Relaxed structures from a DFT study of the reaction PH3(g) → PH2* + H* (dissociative adsorption) at the two atoms of one dimer (bare Ge and bare Ge) on clean Si(001)-2×1

They can include metastable forms and reference structures, such as a clean host or a free molecule. Learned potentials proposed many of the starting structures, and made any amorphous part.

A slab (Ge2H35PSi110), relaxed in r2SCAN+rVV10 with the first 64 atoms held:
148
Lattice="15.3748 0 0 0 15.3748 0 0 0 25" pbc="T T F"
H 1.922 0.789 6
H 5.766 0.789 6
H 9.609 0.789 6
H 13.453 0.789 6
H 1.922 3.055 6
H 5.766 3.055 6
H 9.609 3.055 6
H 13.453 3.055 6
H 1.922 4.633 6
H 5.766 4.633 6
H 9.609 4.633 6
H 13.453 4.633 6
H 1.922 6.899 6
H 5.766 6.899 6
H 9.609 6.899 6
H 13.453 6.899 6
H 1.922 8.476 6
H 5.766 8.476 6
H 9.609 8.476 6
H 13.453 8.476 6
H 1.922 10.742 6
H 5.766 10.742 6
H 9.609 10.742 6
H 13.453 10.742 6
H 1.922 12.32 6
H 5.766 12.32 6
H 9.609 12.32 6
H 13.453 12.32 6
H 1.922 14.586 6
H 5.766 14.586 6
H 9.609 14.586 6
H 13.453 14.586 6
Si 1.922 1.922 6.968
Si 5.766 1.922 6.968
Si 9.609 1.922 6.968
Si 13.453 1.922 6.968
Si 1.922 5.766 6.968
Si 5.766 5.766 6.968
Si 9.609 5.766 6.968
Si 13.453 5.766 6.968
Si 1.922 9.609 6.968
Si 5.766 9.609 6.968
Si 9.609 9.609 6.968
Si 13.453 9.609 6.968
Si 1.922 13.453 6.968
Si 5.766 13.453 6.968
Si 9.609 13.453 6.968
Si 13.453 13.453 6.968
Si 0 1.922 8.327
Si 3.844 1.922 8.327
Si 7.687 1.922 8.327
Si 11.531 1.922 8.327
Si 0 5.766 8.327
Si 3.844 5.766 8.327
Si 7.687 5.766 8.327
Si 11.531 5.766 8.327
Si 0 9.609 8.327
Si 3.844 9.609 8.327
Si 7.687 9.609 8.327
Si 11.531 9.609 8.327
Si 0 13.453 8.327
Si 3.844 13.453 8.327
Si 7.687 13.453 8.327
Si 11.531 13.453 8.327
Si 3.901 0 9.683
Si 7.671 0 9.684
Si 11.599 0 9.682
Si 3.856 3.842 9.681
Si 7.628 3.846 9.683
Si 11.549 3.845 9.689
Si 15.311 3.842 9.677
Si 3.9 7.687 9.683
Si 7.67 7.687 9.685
Si 11.596 7.687 9.685
Si 15.354 7.689 9.684
Si 3.858 11.532 9.681
Si 7.628 11.529 9.686
Si 11.549 11.53 9.69
Si 15.316 11.533 9.682
Si 15.356 15.373 9.684
Si 1.945 -0.001 10.944
Si 9.643 0.001 10.936
Si 1.888 3.842 10.936
Si 1.943 7.688 10.943
Si 9.639 7.687 10.942
Si 1.895 11.532 10.944
Si 9.58 3.853 10.952
Si 9.581 11.522 10.955
Si 5.791 0 11.136
Si 13.485 0.002 11.144
Si 5.736 3.84 11.129
Si 13.43 3.841 11.138
Si 5.79 7.688 11.137
Si 13.483 7.685 11.147
Si 5.734 11.535 11.134
Si 13.431 11.533 11.14
Si 1.918 1.919 12.258
Si 9.615 1.922 12.268
Si 1.917 5.767 12.257
Si 9.619 5.778 12.285
Si 1.925 9.61 12.27
Si 9.619 9.594 12.288
Si 1.925 13.452 12.271
Si 9.614 13.456 12.268
Si 5.76 1.921 12.539
Si 5.753 5.76 12.533
Si 13.467 5.756 12.549
Si 5.756 9.614 12.538
Si 13.461 9.615 12.547
Si 5.763 13.454 12.545
Si 13.468 1.924 12.553
Si 13.46 13.454 12.553
Si 3.715 1.832 13.758
Si 11.434 1.814 13.804
Si 0.121 2.047 13.813
Si 7.788 2.019 13.79
Si 0.119 5.637 13.81
Si 7.774 5.636 13.781
Si 3.713 5.855 13.756
Si 11.447 5.868 13.813
Si 3.74 9.503 13.805
Si 11.447 9.505 13.816
Si 0.113 9.713 13.805
Si 7.776 9.738 13.787
Si 0.114 13.349 13.808
Si 7.791 13.354 13.795
Si 3.742 13.563 13.807
Si 11.431 13.564 13.803
Si 0.997 0.012 14.524
Si 8.679 0 14.531
Si 10.55 3.844 14.528
Si 0.994 7.674 14.519
Si 2.859 11.533 14.543
Si 10.543 11.531 14.513
Ge 8.621 7.687 14.644
Si 2.98 3.843 14.757
Si 3.221 0.022 15.234
Si 8.313 3.834 15.241
Si 3.219 7.667 15.229
Si 8.32 11.54 15.24
Si 10.902 0.002 15.261
Si 0.622 3.843 15.322
Si 0.636 11.53 15.259
Ge 11.014 7.685 15.431
H 5.467 3.844 16.709
P 4.055 3.843 16.78
H 3.795 2.743 17.618
H 3.792 4.939 17.622

A slab (Ge2H35PSi110), relaxed in r2SCAN+rVV10 with the first 64 atoms held:
148
Lattice="15.3748 0 0 0 15.3748 0 0 0 25" pbc="T T F"
H 1.922 0.789 6
H 5.766 0.789 6
H 9.609 0.789 6
H 13.453 0.789 6
H 1.922 3.055 6
H 5.766 3.055 6
H 9.609 3.055 6
H 13.453 3.055 6
H 1.922 4.633 6
H 5.766 4.633 6
H 9.609 4.633 6
H 13.453 4.633 6
H 1.922 6.899 6
H 5.766 6.899 6
H 9.609 6.899 6
H 13.453 6.899 6
H 1.922 8.476 6
H 5.766 8.476 6
H 9.609 8.476 6
H 13.453 8.476 6
H 1.922 10.742 6
H 5.766 10.742 6
H 9.609 10.742 6
H 13.453 10.742 6
H 1.922 12.32 6
H 5.766 12.32 6
H 9.609 12.32 6
H 13.453 12.32 6
H 1.922 14.586 6
H 5.766 14.586 6
H 9.609 14.586 6
H 13.453 14.586 6
Si 1.922 1.922 6.968
Si 5.766 1.922 6.968
Si 9.609 1.922 6.968
Si 13.453 1.922 6.968
Si 1.922 5.766 6.968
Si 5.766 5.766 6.968
Si 9.609 5.766 6.968
Si 13.453 5.766 6.968
Si 1.922 9.609 6.968
Si 5.766 9.609 6.968
Si 9.609 9.609 6.968
Si 13.453 9.609 6.968
Si 1.922 13.453 6.968
Si 5.766 13.453 6.968
Si 9.609 13.453 6.968
Si 13.453 13.453 6.968
Si 0 1.922 8.327
Si 3.844 1.922 8.327
Si 7.687 1.922 8.327
Si 11.531 1.922 8.327
Si 0 5.766 8.327
Si 3.844 5.766 8.327
Si 7.687 5.766 8.327
Si 11.531 5.766 8.327
Si 0 9.609 8.327
Si 3.844 9.609 8.327
Si 7.687 9.609 8.327
Si 11.531 9.609 8.327
Si 0 13.453 8.327
Si 3.844 13.453 8.327
Si 7.687 13.453 8.327
Si 11.531 13.453 8.327
Si 3.908 0 9.68
Si 7.674 0 9.685
Si 11.593 0 9.684
Si 15.356 0 9.686
Si 3.858 3.843 9.683
Si 7.633 3.845 9.686
Si 11.549 3.842 9.685
Si 15.31 3.843 9.682
Si 3.907 7.687 9.679
Si 7.671 7.687 9.683
Si 11.592 7.687 9.682
Si 15.352 7.687 9.685
Si 3.859 11.532 9.683
Si 7.633 11.53 9.686
Si 11.549 11.533 9.685
Si 15.31 11.532 9.682
Si 1.953 0 10.937
Si 9.64 0 10.947
Si 1.889 3.844 10.941
Si 1.95 7.688 10.933
Si 9.637 7.687 10.941
Si 1.889 11.531 10.94
Si 9.589 3.849 10.953
Si 9.589 11.526 10.954
Si 5.795 0 11.137
Si 13.479 0 11.145
Si 5.737 3.84 11.133
Si 13.425 3.842 11.142
Si 5.792 7.688 11.136
Si 13.476 7.688 11.145
Si 5.737 11.535 11.133
Si 13.425 11.533 11.142
Si 1.921 1.92 12.267
Si 9.608 1.922 12.275
Si 1.917 5.77 12.264
Si 9.609 5.772 12.272
Si 1.917 9.605 12.264
Si 9.61 9.603 12.272
Si 1.921 13.454 12.266
Si 9.607 13.453 12.275
Si 5.766 1.921 12.544
Si 5.763 5.76 12.536
Si 13.437 5.762 12.55
Si 5.763 9.615 12.535
Si 13.437 9.614 12.549
Si 5.765 13.454 12.544
Si 13.446 1.92 12.555
Si 13.446 13.454 12.556
Si 3.741 1.813 13.798
Si 11.419 1.813 13.817
Si 0.105 2.022 13.802
Si 7.786 2.025 13.805
Si 7.801 5.644 13.753
Si 0.097 5.66 13.798
Si 3.739 5.872 13.79
Si 11.417 5.878 13.816
Si 3.739 9.505 13.79
Si 11.417 9.499 13.816
Si 0.098 9.714 13.798
Si 7.8 9.73 13.753
Si 0.105 13.349 13.803
Si 7.785 13.349 13.805
Si 3.741 13.563 13.798
Si 11.419 13.563 13.817
Si 1.002 -0.002 14.537
Si 8.665 0 14.543
Si 2.858 3.843 14.529
Si 10.529 3.847 14.513
Si 0.98 7.687 14.542
Si 2.857 11.534 14.529
Si 10.528 11.529 14.514
Ge 8.492 7.687 14.818
Si 0.636 3.844 15.247
Si 8.306 3.852 15.234
Si 8.305 11.522 15.234
Si 3.228 0.001 15.263
Si 10.886 0.001 15.267
Si 3.219 7.689 15.252
Si 0.636 11.529 15.252
Ge 10.982 7.688 15.453
H 5.827 7.693 16.679
P 7.235 7.68 16.842
H 7.421 6.575 17.692
H 7.438 8.759 17.722

A slab (Ge2H35PSi110), relaxed in r2SCAN+rVV10 with the first 64 atoms held:
148
Lattice="15.3748 0 0 0 15.3748 0 0 0 25" pbc="T T F"
H 1.922 0.789 6
H 5.766 0.789 6
H 9.609 0.789 6
H 13.453 0.789 6
H 1.922 3.055 6
H 5.766 3.055 6
H 9.609 3.055 6
H 13.453 3.055 6
H 1.922 4.633 6
H 5.766 4.633 6
H 9.609 4.633 6
H 13.453 4.633 6
H 1.922 6.899 6
H 5.766 6.899 6
H 9.609 6.899 6
H 13.453 6.899 6
H 1.922 8.476 6
H 5.766 8.476 6
H 9.609 8.476 6
H 13.453 8.476 6
H 1.922 10.742 6
H 5.766 10.742 6
H 9.609 10.742 6
H 13.453 10.742 6
H 1.922 12.32 6
H 5.766 12.32 6
H 9.609 12.32 6
H 13.453 12.32 6
H 1.922 14.586 6
H 5.766 14.586 6
H 9.609 14.586 6
H 13.453 14.586 6
Si 1.922 1.922 6.968
Si 5.766 1.922 6.968
Si 9.609 1.922 6.968
Si 13.453 1.922 6.968
Si 1.922 5.766 6.968
Si 5.766 5.766 6.968
Si 9.609 5.766 6.968
Si 13.453 5.766 6.968
Si 1.922 9.609 6.968
Si 5.766 9.609 6.968
Si 9.609 9.609 6.968
Si 13.453 9.609 6.968
Si 1.922 13.453 6.968
Si 5.766 13.453 6.968
Si 9.609 13.453 6.968
Si 13.453 13.453 6.968
Si 0 1.922 8.327
Si 3.844 1.922 8.327
Si 7.687 1.922 8.327
Si 11.531 1.922 8.327
Si 0 5.766 8.327
Si 3.844 5.766 8.327
Si 7.687 5.766 8.327
Si 11.531 5.766 8.327
Si 0 9.609 8.327
Si 3.844 9.609 8.327
Si 7.687 9.609 8.327
Si 11.531 9.609 8.327
Si 0 13.453 8.327
Si 3.844 13.453 8.327
Si 7.687 13.453 8.327
Si 11.531 13.453 8.327
Si 3.903 0.002 9.678
Si 7.675 0.002 9.684
Si 11.59 0 9.687
Si 15.35 -0.001 9.687
Si 3.861 3.843 9.687
Si 7.63 3.846 9.686
Si 11.546 3.846 9.688
Si 15.313 3.843 9.679
Si 3.902 7.685 9.678
Si 7.672 7.685 9.682
Si 11.588 7.687 9.688
Si 15.347 7.688 9.687
Si 3.857 11.532 9.683
Si 7.64 11.53 9.682
Si 11.559 11.53 9.682
Si 15.311 11.532 9.68
Si 1.949 0 10.936
Si 1.891 3.842 10.942
Si 1.948 7.687 10.935
Si 1.889 11.531 10.941
Si 9.594 11.524 10.944
Si 9.635 0.003 10.953
Si 9.58 3.855 10.957
Si 9.63 7.686 10.952
Si 5.792 0.01 11.128
Si 5.741 3.841 11.142
Si 13.43 3.841 11.136
Si 5.791 7.677 11.128
Si 5.744 11.533 11.124
Si 13.436 11.531 11.143
Si 13.473 7.695 11.152
Si 13.474 15.365 11.151
Si 1.925 1.919 12.267
Si 9.613 1.929 12.277
Si 1.923 5.768 12.264
Si 9.621 5.777 12.294
Si 1.918 9.606 12.265
Si 9.681 9.603 12.269
Si 9.677 13.448 12.26
Si 1.919 13.455 12.266
Si 13.457 1.921 12.546
Si 13.454 5.759 12.543
Si 5.745 9.606 12.517
Si 5.748 13.458 12.522
Si 5.772 1.92 12.554
Si 5.765 5.763 12.55
Si 13.428 9.618 12.561
Si 13.43 13.445 12.565
Si 7.792 9.623 13.721
Si 7.8 13.452 13.726
Si 3.741 1.813 13.802
Si 11.436 1.825 13.807
Si 0.108 2.022 13.802
Si 7.799 2.037 13.814
Si 7.787 5.628 13.809
Si 0.106 5.66 13.799
Si 3.738 5.874 13.799
Si 11.448 5.868 13.822
Si 3.736 9.496 13.796
Si 11.417 9.644 13.837
Si 0.096 9.714 13.794
Si 0.098 13.346 13.798
Si 11.409 13.411 13.833
Si 3.737 13.568 13.799
Si 8.746 0.042 14.535
Si 2.858 3.843 14.535
Si 10.546 3.849 14.53
Si 0.987 7.69 14.534
Si 2.86 11.532 14.522
Si 0.99 15.368 14.539
Ge 8.73 7.641 14.651
Si 8.712 11.534 14.752
Si 0.635 3.842 15.249
Si 0.643 11.528 15.242
Si 10.952 15.333 15.184
Si 3.22 0.002 15.267
Si 8.321 3.837 15.271
Si 3.217 7.686 15.262
Si 11.037 11.528 15.255
Ge 11.094 7.738 15.385
P 7.755 11.554 16.838
H 6.347 11.563 16.956
H 8.117 12.655 17.635
H 8.104 10.471 17.666
